Relaxed crystal structures

ThBeC (Cmcm), relaxed in rev-vdW-DF2:
{"group": "Cmcm", "cell": {"a": 3.742, "b": 13.862, "c": 3.809}, "sites": [["Th", "4c", 0, 0.1533, 0.25], ["Be", "4c", 0, 0.4549, 0.25], ["C", "4c", 0, 0.3326, 0.25]]}

ThBC (Cmcm), relaxed in rev-vdW-DF2:
{"group": "Cmcm", "cell": {"a": 3.878, "b": 12.672, "c": 3.535}, "sites": [["Th", "4c", 0, 0.1411, 0.25], ["B", "4c", 0, 0.4623, 0.25], ["C", "4c", 0, 0.3404, 0.25]]}

YBC (Cmcm), relaxed in rev-vdW-DF2:
{"group": "Cmcm", "cell": {"a": 3.643, "b": 12.356, "c": 3.416}, "sites": [["Y", "4c", 0, 0.1474, 0.25], ["B", "4c", 0, 0.4606, 0.25], ["C", "4c", 0, 0.3408, 0.25]]}

ScBC (Cmcm), relaxed in rev-vdW-DF2:
{"group": "Cmcm", "cell": {"a": 3.339, "b": 11.914, "c": 3.21}, "sites": [["Sc", "4c", 0, 0.1521, 0.25], ["B", "4c", 0, 0.4608, 0.25], ["C", "4c", 0, 0.3368, 0.25]]}

ScBC (P63/mmc), relaxed in rev-vdW-DF2:
{"group": "P6_3/mmc", "cell": {"a": 2.907, "c": 7.263}, "sites": [["Sc", "2a", 0, 0, 0], ["B", "2c", "1/3", "2/3", 0.25], ["C", "2d", "1/3", "2/3", 0.75]]}

ScTaC (P3m1), relaxed in rev-vdW-DF2:
{"group": "P3m1", "cell": {"a": 3.17, "c": 5.183}, "sites": [["C", "1a", 0, 0, 0], ["Sc", "1b", "1/3", "2/3", 0.2636], ["Ta", "1c", "2/3", "1/3", 0.7812]]}

TaNbC (P3m1), relaxed in rev-vdW-DF2:
{"group": "P3m1", "cell": {"a": 3.118, "c": 4.956}, "sites": [["C", "1a", 0, 0, 0], ["Nb", "1b", "1/3", "2/3", 0.2547], ["Ta", "1c", "2/3", "1/3", 0.7496]]}

HfTaC (P3m1), relaxed in rev-vdW-DF2:
{"group": "P3m1", "cell": {"a": 3.169, "c": 5.108}, "sites": [["C", "1a", 0, 0, 0], ["Hf", "1b", "1/3", "2/3", 0.265], ["Ta", "1c", "2/3", "1/3", 0.7622]]}

HfTaC (R-3m), relaxed in rev-vdW-DF2:
{"group": "R-3m", "cell": {"a": 3.174, "c": 30.68}, "sites": [["Hf", "6c", 0, 0, 0.2896], ["Ta", "6c", 0, 0, 0.1262], ["C", "6c", 0, 0, 0.4211]]}

HfTiC (F-43m), relaxed in rev-vdW-DF2:
{"group": "F-43m", "cell": {"a": 8.939}, "sites": [["Hf", "16e", 0.3724, 0.3724, 0.3724], ["Ti", "16e", 0.8845, 0.8845, 0.8845], ["C", "16e", 0.1217, 0.1217, 0.1217]]}

HfBeC (P63/mmc), relaxed in rev-vdW-DF2:
{"group": "P6_3/mmc", "cell": {"a": 3.149, "c": 6.968}, "sites": [["Hf", "2a", 0, 0, 0], ["Be", "2c", "1/3", "2/3", 0.25], ["C", "2d", "1/3", "2/3", 0.75]]}

LuIrC (P42/mmc), relaxed in rev-vdW-DF2:
{"group": "P4_2/mmc", "cell": {"a": 3.824, "c": 6.338}, "sites": [["Lu", "2e", 0, 0, 0.25], ["Ir", "2b", 0.5, 0.5, 0], ["C", "2c", 0, 0.5, 0]]}

LiBC (P63/mmc), relaxed in rev-vdW-DF2:
{"group": "P6_3/mmc", "cell": {"a": 2.745, "c": 6.972}, "sites": [["Li", "2a", 0, 0, 0], ["B", "2c", "1/3", "2/3", 0.25], ["C", "2d", "1/3", "2/3", 0.75]]}
